Crystal record: CsTiSeS2 (P-1)

The starting structure is a guess, made by putting other elements into another crystal's structure, and relaxing or resizing it with learned potentials.

HSE06: hybrid DFT (our DFT code), gave the structure
r2SCAN: meta-GGA DFT (our DFT code), relaxed for itself
r2SCAN+D3(BJ)-ATM+SOC: meta-GGA DFT (our DFT code), at the HSE06 geometry

Computing times, on virtual CPUs of a shared AMD EPYC server
Method | k-points | One run
HSE06 (our DFT code) | 5×4×4 | 84 s on 4 CPUs
HSE06 (VASP) | 3×2×2 | not given
r2SCAN (our DFT code) | 5×4×4 | 1.8 min on 1 CPU
r2SCAN+D3(BJ)-ATM+SOC (our DFT code) | 5×4×4 | 2 min on 2 CPUs
HSEsol+SOC (our DFT code) | 3×2×2 | 3.2 min on 2 CPUs
One run is the wall time to compute the 10-atom cell from scratch, at fixed geometry with those k-points, plus any analysis of its bands, orbitals and charges, which differs between methods. Semilocal runs correct the energies, forces and stresses of HSE06 (VASP) for a coarse k-mesh, and a single run's time leaves them out.

The formation energy's elemental references include the S8 molecule.

The crystal is triclinic (P-1). Its primitive cell in fractional coordinates:
a, b, c = 6.312, 8.046, 7.722 Å; α, β, γ = 108.26°, 109.62°, 104.84°
S 0.1975 0.6779 0.2255
S 0.8025 0.3221 0.7745
S 0.3581 0.2676 0.939
S 0.6419 0.7324 0.061
Ti 0.2258 0.5053 0.9389
Ti 0.7742 0.4947 0.0611
Se 0.1973 0.5901 0.6461
Se 0.8027 0.4099 0.3539
Cs 0.2248 0.1564 0.3461
Cs 0.7752 0.8436 0.6539

Cs has 5 S at 3.56 to 4.11 and 3 Se at 3.62 to 3.75 Å; Ti has 4 S at 2.27 to 2.43 and 1 Se at 2.52 Å.

At 0 K, PBEsol in our DFT code finds no imaginary vibration at the zone centre.

Method | Band gap (eV) | Formation energy (eV/atom) | Volume per atom (Å³) | Harmonic-mean hole mass (m_e)
HSE06 | 1.70 | −1.382 | 32.09 | n/a
r2SCAN | 1.04 | −1.453 | 31.81 | 1.34
r2SCAN+D3(BJ)-ATM+SOC | 1.04 | n/a | n/a | 1.36

In HSE06 the gap is indirect. The machine-learned potential PET-OMAD-S+D3(BJ) has no result, as it relaxes the parent to another structure.